Relaxed point defects in Ge4TeSe3 (Pmn21)

Each is one defect in a periodic cell, named by the atoms that it adds and removes. Nearby atoms may have rearranged, and its site needn't be the most stable one. Unless it was free, the lattice is the bulk crystal's, which may come from another functional.

One interstitial Te atom (Ge32Se24Te9, charge -2), loosely relaxed in r2SCAN+rVV10:
65
Lattice="0 0 -11.6452 11.4305 0 -5.8226 0 -11.6346 -5.8226" pbc="T T T"
Ge 8.552 -10.062 -20.588
Te 11.338 -9.98 -20.345
Se 2.613 -10.097 -17.766
Ge 5.889 -10.182 -17.646
Ge 8.642 -7.46 -17.604
Se 11.264 -1.224 -17.432
Se 8.482 -10.012 -17.336
Te 5.627 -7.242 -17.282
Se 11.388 -7.033 -17.275
Se 8.507 -4.134 -17.329
Ge 3.218 -9.438 -15.243
Ge 8.543 -10.064 -14.736
Ge 0.184 -7.118 -14.656
Ge 8.548 -4.158 -14.727
Te 11.319 -10.039 -14.562
Ge 5.923 -7.33 -14.486
Ge 5.647 -1.602 -14.543
Se 5.677 -9.893 -14.385
Se 8.481 -7.358 -14.402
Ge 2.821 -4.274 -14.354
Te 11.268 -4.216 -14.423
Se 8.445 -1.514 -14.429
Se 5.519 -4.157 -14.308
Se 2.722 -6.871 -14.114
Ge 8.626 -1.574 -11.872
Ge 2.717 -1.375 -11.907
Ge 5.766 -10.113 -11.817
Ge 8.608 -7.423 -11.836
Ge 5.789 -4.25 -11.82
Ge 0.244 -10.364 -11.731
Se 2.577 -3.953 -11.69
Ge 2.772 -7.346 -11.615
Ge 0.087 -4.419 -11.613
Se 11.311 -1.303 -11.586
Se 8.426 -9.976 -11.533
Se 2.776 -9.909 -11.539
Te 5.701 -7.167 -11.466
Se 8.383 -4.131 -11.547
Te 5.542 -1.35 -11.524
Se 11.383 -7.147 -11.429
Ge 3.853 -5.198 -9.599
Ge 8.553 -4.067 -8.965
Ge 11.325 -1.362 -9.003
Ge 0.014 -1.268 -9.047
Ge 0.069 -7.14 -8.873
Ge 3.001 -10.264 -8.834
Te 2.74 -0.314 -8.773
Ge 5.049 -1.822 -8.709
Ge 6.03 -7.436 -8.638
Te 11.354 -4.22 -8.589
Se 8.494 -1.477 -8.617
Se 5.701 -10.158 -8.54
Se 8.542 -7.443 -8.533
Se 2.649 -7.27 -8.463
Se 2.972 -3.253 -8.41
Se 6.071 -4.678 -8.341
Ge 2.816 -2.127 -6.059
Ge 8.582 -1.569 -6.069
Ge 0.047 -10.302 -5.972
Ge 2.709 -7.481 -5.97
Ge 0.188 -4.6 -5.755
Ge 5.936 -4.418 -5.841
Te 5.539 -1.363 -5.759
Se 2.711 -4.571 -5.373
Se 2.777 -1.261 -2.929

One interstitial Ge atom (Ge33Se24Te8, charge +2), relaxed in r2SCAN+rVV10:
65
Lattice="0 0 -11.6452 11.4305 0 -5.8226 0 -11.6346 -5.8226" pbc="T T T"
Ge 8.467 -9.965 -20.526
Te 11.411 -10.012 -20.393
Se 2.651 -9.987 -17.68
Ge 8.687 -7.344 -17.69
Ge 5.978 -10.171 -17.644
Te 5.664 -7.07 -17.481
Se 8.49 -9.948 -17.364
Se 11.393 -7.073 -17.404
Se 8.489 -4.189 -17.381
Se 11.35 -1.336 -17.356
Ge 4.515 -9.318 -15.484
Ge 8.625 -10.081 -14.782
Ge 0.144 -7.181 -14.838
Ge 8.567 -4.273 -14.791
Ge 5.924 -7.164 -14.703
Ge 2.929 -4.442 -14.719
Se 8.413 -7.452 -14.451
Se 2.706 -7.012 -14.509
Te 11.362 -4.219 -14.466
Ge 5.871 -1.763 -14.507
Se 5.639 -4.378 -14.425
Se 8.419 -1.646 -14.409
Se 6.097 -10.596 -14.133
Ge 2.644 -10.527 -14.147
Ge 8.618 -7.424 -11.852
Ge 2.76 -7.347 -11.926
Ge 5.854 -4.395 -11.795
Ge 2.765 -1.652 -11.763
Ge 8.608 -1.655 -11.827
Ge 0.095 -10.42 -11.68
Se 2.714 -10.006 -11.699
Ge 0.163 -4.508 -11.675
Ge 5.893 -10.237 -11.588
Te 5.61 -7.181 -11.613
Se 11.36 -7.089 -11.598
Se 8.468 -9.973 -11.454
Se 2.756 -4.254 -11.507
Se 8.46 -4.193 -11.55
Te 5.612 -1.276 -11.49
Se 11.337 -1.331 -11.504
Ge 0.227 -7.181 -9.008
Ge 8.551 -4.271 -8.97
Ge 3.015 -4.51 -8.885
Ge 0.095 -1.445 -8.939
Te 0.059 -9.996 -8.757
Ge 5.928 -7.315 -8.808
Se 2.802 -7.084 -8.739
Ge 5.933 -1.671 -8.726
Ge 2.941 -10.42 -8.604
Se 8.502 -7.325 -8.635
Se 5.682 -4.397 -8.637
Te 11.353 -4.205 -8.64
Se 8.482 -1.624 -8.587
Se 5.704 -10.023 -8.505
Se 2.681 -1.357 -8.478
Ge 2.755 -7.36 -6.162
Ge 5.898 -4.326 -6.083
Ge 8.651 -1.638 -6.002
Ge 0.081 -10.396 -5.902
Ge 0.126 -4.521 -5.854
Ge 2.765 -1.689 -5.857
Se 2.724 -4.274 -5.696
Te 5.61 -1.403 -5.612
Ge 0.153 -1.42 -3.094
Se 2.746 -1.357 -2.708

Se in place of one Ge atom (Ge31Se25Te8, charge +2), loosely relaxed in r2SCAN+rVV10:
64
Lattice="0 0 -11.6452 11.4305 0 -5.8226 0 -11.6346 -5.8226" pbc="T T T"
Ge 8.483 -9.998 -20.64
Te 11.367 -10.135 -20.228
Ge 5.867 -10.221 -17.705
Ge 8.733 -7.463 -17.695
Se 8.45 -10.027 -17.408
Te 5.573 -7.254 -17.372
Se 11.339 -7.258 -17.296
Se 8.512 -4.212 -17.327
Se 11.379 -1.358 -17.293
Se 2.759 -10.075 -17.227
Ge 8.396 -10.029 -14.837
Se 0.553 -7.048 -14.77
Ge 2.92 -4.131 -14.83
Ge 2.887 -10.158 -14.684
Ge 8.464 -4.155 -14.75
Ge 5.866 -7.013 -14.565
Ge 5.867 -1.25 -14.569
Se 8.342 -7.361 -14.495
Te 11.403 -4.338 -14.472
Se 5.671 -10.274 -14.421
Te 11.325 -10.206 -14.405
Se 5.731 -4.4 -14.405
Se 8.47 -1.515 -14.401
Se 2.825 -7.338 -14.177
Ge 8.624 -7.45 -11.914
Ge 2.773 -1.67 -11.851
Ge 5.89 -10.248 -11.834
Se 11.193 -7.214 -11.83
Ge 5.861 -4.397 -11.825
Ge 8.618 -1.636 -11.826
Ge 0.161 -10.415 -11.634
Se 8.468 -10.03 -11.577
Ge 2.732 -7.543 -11.608
Ge 0.166 -4.685 -11.641
Te 5.541 -7.265 -11.499
Se 2.751 -4.235 -11.497
Se 8.466 -4.204 -11.528
Te 5.619 -1.411 -11.534
Se 11.378 -1.384 -11.472
Se 2.75 -10.1 -11.412
Ge 2.885 -4.152 -8.951
Ge 8.457 -4.162 -8.953
Ge 2.897 -10.093 -8.853
Ge 0.131 -1.355 -8.908
Ge 0.229 -7.278 -8.729
Se 8.505 -7.332 -8.666
Ge 5.986 -6.989 -8.728
Ge 5.86 -1.268 -8.747
Se 5.683 -10.253 -8.634
Se 5.789 -4.385 -8.57
Se 2.784 -1.505 -8.619
Se 8.481 -1.505 -8.586
Se 2.798 -7.423 -8.503
Ge 2.762 -7.485 -5.953
Ge 5.933 -4.403 -5.985
Ge 2.79 -1.685 -6.028
Ge 8.663 -1.635 -6.016
Ge 0.106 -4.647 -5.918
Ge 0.163 -10.441 -5.804
Se 2.724 -4.247 -5.753
Te 5.641 -1.427 -5.715
Ge 0.128 -1.443 -3.15
Te 0.043 -4.31 -2.805
Se 2.741 -1.558 -2.817

Se in place of one Ge atom (Ge31Se25Te8, charge +1, atomic moments summing to 0.7 μB), loosely relaxed in r2SCAN+rVV10:
64
Lattice="0 0 -11.6452 11.4305 0 -5.8226 0 -11.6346 -5.8226" pbc="T T T"
Ge 8.479 -9.976 -20.61
Te 11.383 -10.13 -20.218
Ge 5.87 -10.207 -17.687
Ge 8.721 -7.444 -17.691
Se 8.457 -10.013 -17.394
Te 5.587 -7.228 -17.378
Se 11.362 -7.229 -17.299
Se 8.5 -4.207 -17.339
Se 11.382 -1.368 -17.28
Se 2.753 -10.078 -17.237
Ge 8.39 -10.027 -14.825
Ge 2.914 -4.14 -14.814
Ge 8.464 -4.147 -14.76
Ge 2.863 -10.082 -14.692
Se 0.485 -7.032 -14.743
Ge 5.851 -7.043 -14.594
Ge 5.823 -1.224 -14.589
Se 8.383 -7.386 -14.489
Te 11.411 -4.35 -14.467
Se 5.69 -10.278 -14.416
Te 11.334 -10.225 -14.396
Se 5.75 -4.43 -14.408
Se 8.477 -1.528 -14.405
Se 2.821 -7.336 -14.214
Ge 8.641 -7.458 -11.908
Se 11.238 -7.247 -11.883
Ge 2.781 -1.669 -11.862
Ge 5.895 -10.232 -11.824
Ge 5.864 -4.415 -11.827
Ge 8.621 -1.632 -11.829
Ge 0.168 -10.399 -11.627
Ge 2.746 -7.513 -11.63
Ge 0.168 -4.68 -11.616
Se 8.481 -10.032 -11.548
Te 5.579 -7.24 -11.51
Se 2.752 -4.243 -11.491
Se 8.468 -4.2 -11.53
Te 5.621 -1.4 -11.541
Se 11.379 -1.367 -11.473
Se 2.744 -10.089 -11.421
Ge 8.451 -4.172 -8.956
Ge 2.876 -10.058 -8.86
Ge 2.881 -4.15 -8.942
Ge 0.103 -1.362 -8.897
Ge 5.982 -7.053 -8.751
Ge 5.826 -1.257 -8.767
Ge 0.165 -7.276 -8.747
Se 8.542 -7.339 -8.657
Se 5.69 -10.233 -8.622
Se 5.801 -4.418 -8.584
Se 2.804 -1.525 -8.6
Se 8.502 -1.534 -8.589
Se 2.772 -7.428 -8.509
Ge 2.744 -7.487 -5.962
Ge 5.911 -4.405 -6.003
Ge 2.804 -1.683 -6.017
Ge 8.663 -1.637 -6.017
Ge 0.111 -4.701 -5.908
Ge 0.161 -10.446 -5.789
Se 2.723 -4.254 -5.729
Te 5.644 -1.412 -5.714
Ge 0.087 -1.431 -3.152
Te 0.048 -4.332 -2.794
Se 2.763 -1.564 -2.808

Te in place of one Ge atom (Ge31Se24Te9, charge +2), loosely relaxed in r2SCAN+rVV10:
64
Lattice="0 0 -11.6452 11.4305 0 -5.8226 0 -11.6346 -5.8226" pbc="T T T"
Te 11.38 -7.233 -20.667
Ge 8.401 -10.046 -20.613
Te 11.4 -10.243 -20.199
Ge 5.899 -10.227 -17.667
Ge 8.658 -7.467 -17.669
Se 8.494 -10.012 -17.356
Te 5.635 -7.212 -17.351
Se 2.785 -10.066 -17.286
Se 11.393 -7.191 -17.325
Se 8.477 -4.225 -17.341
Se 11.394 -1.357 -17.295
Ge 8.463 -10.014 -14.778
Ge 2.91 -4.15 -14.751
Ge 8.443 -4.174 -14.771
Ge 2.963 -10.041 -14.713
Ge 5.731 -7.04 -14.612
Ge 5.728 -1.268 -14.598
Se 5.737 -10.274 -14.423
Te 11.415 -10.162 -14.386
Se 2.985 -7.385 -14.363
Se 8.5 -7.402 -14.425
Se 5.711 -4.43 -14.398
Te 11.401 -4.348 -14.439
Se 8.513 -1.567 -14.417
Ge 8.57 -7.51 -11.874
Ge 2.826 -1.673 -11.86
Ge 5.88 -10.239 -11.842
Ge 2.849 -7.509 -11.812
Ge 5.887 -4.385 -11.81
Ge 8.636 -1.643 -11.846
Ge 0.205 -10.447 -11.602
Se 11.338 -7.096 -11.578
Ge 0.213 -4.598 -11.642
Se 2.776 -10.073 -11.469
Se 8.468 -10.064 -11.542
Te 5.661 -7.222 -11.472
Se 2.772 -4.255 -11.492
Se 8.487 -4.199 -11.531
Te 5.65 -1.39 -11.539
Se 11.384 -1.372 -11.442
Ge 0.038 -7.298 -8.953
Ge 8.468 -4.153 -8.963
Ge 2.919 -10.021 -8.897
Ge 2.915 -4.171 -8.921
Ge 0.026 -1.478 -8.95
Ge 11.402 -1.412 -8.93
Ge 5.739 -1.253 -8.795
Ge 5.737 -6.973 -8.75
Se 5.728 -10.284 -8.596
Se 2.841 -7.405 -8.556
Se 8.341 -7.389 -8.631
Se 5.732 -4.391 -8.581
Te 11.41 -4.252 -8.596
Se 2.859 -1.575 -8.588
Se 8.527 -1.548 -8.596
Ge 2.84 -7.498 -5.989
Ge 5.895 -4.371 -5.994
Ge 2.849 -1.66 -6.014
Ge 8.65 -1.662 -6.027
Ge 0.21 -4.444 -5.855
Ge 0.207 -10.447 -5.778
Se 2.786 -4.235 -5.675
Te 5.661 -1.39 -5.717
Se 2.839 -1.562 -2.766

Te in place of one Ge atom (Ge31Se24Te9, charge +1, atomic moments summing to 0.6 μB), relaxed in r2SCAN+rVV10:
64
Lattice="0 0 -11.6452 11.4305 0 -5.8226 0 -11.6346 -5.8226" pbc="T T T"
Ge 8.438 -10.047 -20.612
Te 11.375 -7.244 -20.481
Te 11.395 -10.246 -20.203
Ge 5.899 -10.204 -17.662
Ge 8.694 -7.463 -17.61
Se 8.483 -4.209 -17.352
Se 2.774 -10.056 -17.274
Se 8.497 -10.017 -17.336
Te 5.646 -7.202 -17.342
Se 11.376 -7.189 -17.268
Se 11.389 -1.373 -17.307
Ge 8.464 -10.014 -14.764
Ge 2.912 -4.155 -14.764
Ge 8.448 -4.174 -14.775
Ge 11.429 -1.491 -14.778
Ge 2.927 -10.026 -14.707
Ge 11.414 -7.248 -14.634
Ge 5.703 -7.051 -14.622
Ge 5.725 -1.261 -14.616
Te 11.402 -4.361 -14.457
Se 5.723 -10.251 -14.419
Te 11.419 -10.173 -14.384
Se 2.885 -7.395 -14.367
Se 8.511 -7.401 -14.437
Se 5.713 -4.435 -14.404
Se 8.525 -1.571 -14.424
Ge 8.706 -7.46 -11.875
Ge 8.662 -1.638 -11.852
Ge 5.894 -10.215 -11.833
Ge 2.822 -7.491 -11.786
Se 11.387 -7.18 -11.836
Ge 5.887 -4.386 -11.825
Ge 2.827 -1.675 -11.849
Ge 0.191 -10.402 -11.605
Ge 0.19 -4.631 -11.605
Se 2.782 -10.06 -11.454
Se 8.492 -10.029 -11.536
Te 5.652 -7.202 -11.503
Se 2.781 -4.246 -11.493
Se 8.502 -4.199 -11.54
Te 5.648 -1.38 -11.547
Se 11.378 -1.329 -11.475
Ge 8.462 -4.169 -8.968
Ge 11.382 -1.388 -8.96
Ge 2.928 -10.005 -8.891
Ge 2.915 -4.164 -8.919
Ge 5.694 -7.012 -8.785
Ge 5.718 -1.25 -8.8
Se 5.738 -10.254 -8.593
Se 2.88 -7.396 -8.573
Se 8.484 -7.411 -8.584
Se 5.717 -4.411 -8.586
Te 11.409 -4.274 -8.597
Se 2.855 -1.568 -8.595
Se 8.538 -1.564 -8.601
Ge 2.809 -7.483 -5.998
Ge 5.882 -4.387 -6.007
Ge 2.829 -1.671 -6.014
Ge 8.666 -1.65 -6.027
Ge 0.165 -4.629 -5.879
Ge 0.19 -10.432 -5.782
Se 2.766 -4.238 -5.691
Te 5.658 -1.383 -5.722
Se 2.842 -1.567 -2.769

Ge in place of one Se atom (Ge33Se23Te8, charge -2), loosely relaxed in r2SCAN+rVV10:
64
Lattice="0 0 -11.6452 11.4305 0 -5.8226 0 -11.6346 -5.8226" pbc="T T T"
Ge 8.491 -10.005 -20.556
Te 11.406 -10.189 -20.277
Ge 5.56 -10.243 -17.702
Ge 8.664 -7.53 -17.639
Ge 2.886 -10.218 -17.405
Te 5.64 -7.215 -17.352
Se 8.503 -10.029 -17.34
Se 11.388 -7.201 -17.308
Se 8.489 -4.202 -17.335
Se 11.398 -1.415 -17.308
Ge 2.91 -10.033 -14.846
Ge 8.471 -10.007 -14.804
Ge 0.021 -7.277 -14.756
Ge 8.482 -4.196 -14.763
Ge 2.891 -4.135 -14.698
Ge 5.669 -7.097 -14.615
Ge 5.682 -1.24 -14.612
Se 5.708 -10.241 -14.386
Te 11.381 -10.182 -14.406
Se 2.842 -7.381 -14.424
Se 8.537 -7.402 -14.407
Se 5.72 -4.437 -14.402
Te 11.41 -4.382 -14.406
Se 8.527 -1.582 -14.42
Ge 5.849 -10.194 -11.8
Ge 2.806 -7.518 -11.84
Ge 8.679 -7.492 -11.831
Ge 5.864 -4.401 -11.832
Ge 8.682 -1.609 -11.85
Ge 2.85 -1.399 -11.848
Ge 0.178 -10.368 -11.647
Ge 0.268 -4.59 -11.621
Se 2.759 -10.064 -11.466
Se 8.456 -10.025 -11.497
Te 5.657 -7.208 -11.522
Se 11.396 -7.191 -11.484
Se 2.786 -4.242 -11.479
Se 8.485 -4.183 -11.516
Te 5.677 -1.398 -11.514
Se 11.372 -1.36 -11.485
Ge 0.003 -1.457 -8.951
Ge 0.002 -7.295 -8.946
Ge 2.883 -4.175 -8.95
Ge 8.479 -4.192 -8.944
Ge 11.407 -1.42 -8.945
Ge 2.886 -9.955 -8.804
Ge 5.688 -7.093 -8.784
Ge 5.703 -1.232 -8.773
Se 5.658 -10.251 -8.616
Se 2.858 -7.371 -8.592
Se 8.541 -7.405 -8.576
Se 5.721 -4.445 -8.571
Te 11.417 -4.351 -8.581
Se 2.845 -1.561 -8.59
Se 8.54 -1.579 -8.583
Ge 2.825 -7.686 -6.013
Ge 5.875 -4.408 -5.999
Ge 2.813 -1.633 -6.008
Ge 8.691 -1.643 -6.007
Ge 0.384 -10.447 -5.828
Ge 0.211 -4.615 -5.802
Te 5.655 -1.393 -5.699
Se 2.78 -4.211 -5.624
Se 2.847 -1.492 -2.767

Ge in place of one Te atom (Ge33Se24Te7, charge -2), relaxed in r2SCAN+rVV10:
64
Lattice="0 0 -11.6452 11.4305 0 -5.8226 0 -11.6346 -5.8226" pbc="T T T"
Ge 8.803 -10.014 -20.556
Ge 11.412 -7.571 -20.553
Ge 11.409 -10.179 -20.318
Ge 5.877 -10.205 -17.666
Ge 8.675 -7.466 -17.661
Se 8.502 -10.021 -17.363
Se 2.752 -10.059 -17.331
Te 5.632 -7.2 -17.334
Se 11.361 -7.191 -17.331
Se 8.503 -4.186 -17.34
Se 11.364 -1.358 -17.337
Ge 8.517 -10.013 -14.751
Ge 11.394 -7.258 -14.755
Ge 8.525 -4.165 -14.757
Ge 11.387 -1.182 -14.779
Ge 2.622 -9.995 -14.749
Ge 2.871 -4.176 -14.736
Ge 5.676 -7.127 -14.596
Ge 5.723 -1.205 -14.577
Se 5.729 -10.251 -14.364
Te 11.409 -10.172 -14.414
Se 2.856 -7.382 -14.393
Se 8.555 -7.388 -14.403
Se 5.722 -4.469 -14.388
Te 11.408 -4.335 -14.401
Se 8.542 -1.546 -14.411
Ge 0.114 -10.346 -11.916
Ge 5.896 -10.21 -11.827
Ge 2.828 -7.504 -11.833
Ge 8.708 -7.495 -11.831
Ge 5.892 -4.398 -11.832
Ge 2.824 -1.655 -11.845
Ge 8.712 -1.633 -11.838
Ge 0.174 -4.605 -11.664
Se 2.754 -10.042 -11.511
Se 8.53 -10.027 -11.518
Te 5.66 -7.205 -11.517
Se 11.378 -7.239 -11.485
Se 2.767 -4.225 -11.48
Se 8.505 -4.202 -11.515
Te 5.649 -1.385 -11.508
Se 11.356 -1.343 -11.524
Ge 11.398 -1.431 -8.951
Ge 2.86 -10.002 -8.928
Ge 8.517 -4.192 -8.931
Ge 2.861 -4.144 -8.91
Ge 5.738 -7.131 -8.768
Ge 5.694 -1.213 -8.756
Se 2.856 -7.39 -8.583
Se 8.578 -7.373 -8.578
Se 5.725 -4.468 -8.568
Te 11.413 -4.376 -8.598
Se 8.547 -1.563 -8.595
Se 2.862 -1.547 -8.576
Se 5.722 -10.248 -8.545
Ge 2.805 -7.507 -6.022
Ge 5.895 -4.402 -6.011
Ge 2.803 -1.651 -6.02
Ge 8.69 -1.619 -6.027
Ge 0.165 -4.642 -5.818
Ge 0.157 -10.414 -5.748
Se 2.758 -4.234 -5.662
Te 5.64 -1.385 -5.687
Se 2.856 -1.574 -2.758

Ge in place of one Te atom (Ge33Se24Te7, charge -1, atomic moments summing to 0.7 μB), relaxed in r2SCAN+rVV10:
64
Lattice="0 0 -11.6452 11.4305 0 -5.8226 0 -11.6346 -5.8226" pbc="T T T"
Ge 8.755 -9.996 -20.564
Ge 11.428 -7.535 -20.559
Ge 11.419 -10.186 -20.328
Ge 5.873 -10.216 -17.678
Ge 8.677 -7.469 -17.67
Se 8.494 -10.024 -17.353
Se 2.768 -10.062 -17.33
Te 5.644 -7.205 -17.34
Se 11.373 -7.196 -17.325
Se 8.501 -4.202 -17.334
Se 11.368 -1.368 -17.329
Ge 8.48 -10.032 -14.759
Ge 11.415 -7.251 -14.762
Ge 8.508 -4.169 -14.753
Ge 11.366 -1.224 -14.767
Ge 2.646 -9.972 -14.743
Ge 2.865 -4.169 -14.74
Ge 5.694 -7.095 -14.584
Ge 5.72 -1.21 -14.59
Se 5.749 -10.25 -14.361
Te 11.416 -10.184 -14.401
Se 2.838 -7.385 -14.399
Se 8.549 -7.401 -14.385
Se 5.726 -4.457 -14.395
Te 11.411 -4.347 -14.404
Se 8.55 -1.545 -14.414
Ge 0.135 -10.365 -11.929
Ge 5.903 -10.206 -11.816
Ge 2.812 -7.502 -11.831
Ge 8.684 -7.473 -11.812
Ge 5.898 -4.4 -11.839
Ge 2.816 -1.66 -11.844
Ge 8.702 -1.616 -11.838
Ge 0.184 -4.606 -11.663
Se 2.715 -10.061 -11.508
Se 8.533 -10.026 -11.505
Te 5.643 -7.21 -11.508
Se 11.37 -7.243 -11.479
Se 2.772 -4.234 -11.483
Se 8.512 -4.185 -11.513
Te 5.649 -1.387 -11.511
Se 11.38 -1.304 -11.514
Ge 2.856 -10.007 -8.926
Ge 8.501 -4.187 -8.933
Ge 2.865 -4.142 -8.913
Ge 11.413 -1.427 -8.948
Ge 5.729 -7.111 -8.772
Ge 5.694 -1.227 -8.755
Se 5.73 -10.245 -8.564
Se 2.852 -7.394 -8.586
Se 8.569 -7.363 -8.579
Se 5.721 -4.45 -8.561
Te 11.41 -4.377 -8.598
Se 2.868 -1.556 -8.58
Se 8.552 -1.565 -8.592
Ge 2.817 -7.514 -6.026
Ge 5.89 -4.398 -6.005
Ge 2.825 -1.663 -6.03
Ge 8.689 -1.641 -6.029
Ge 0.165 -10.415 -5.774
Ge 0.164 -4.643 -5.81
Se 2.757 -4.244 -5.659
Te 5.659 -1.382 -5.688
Se 2.841 -1.561 -2.763
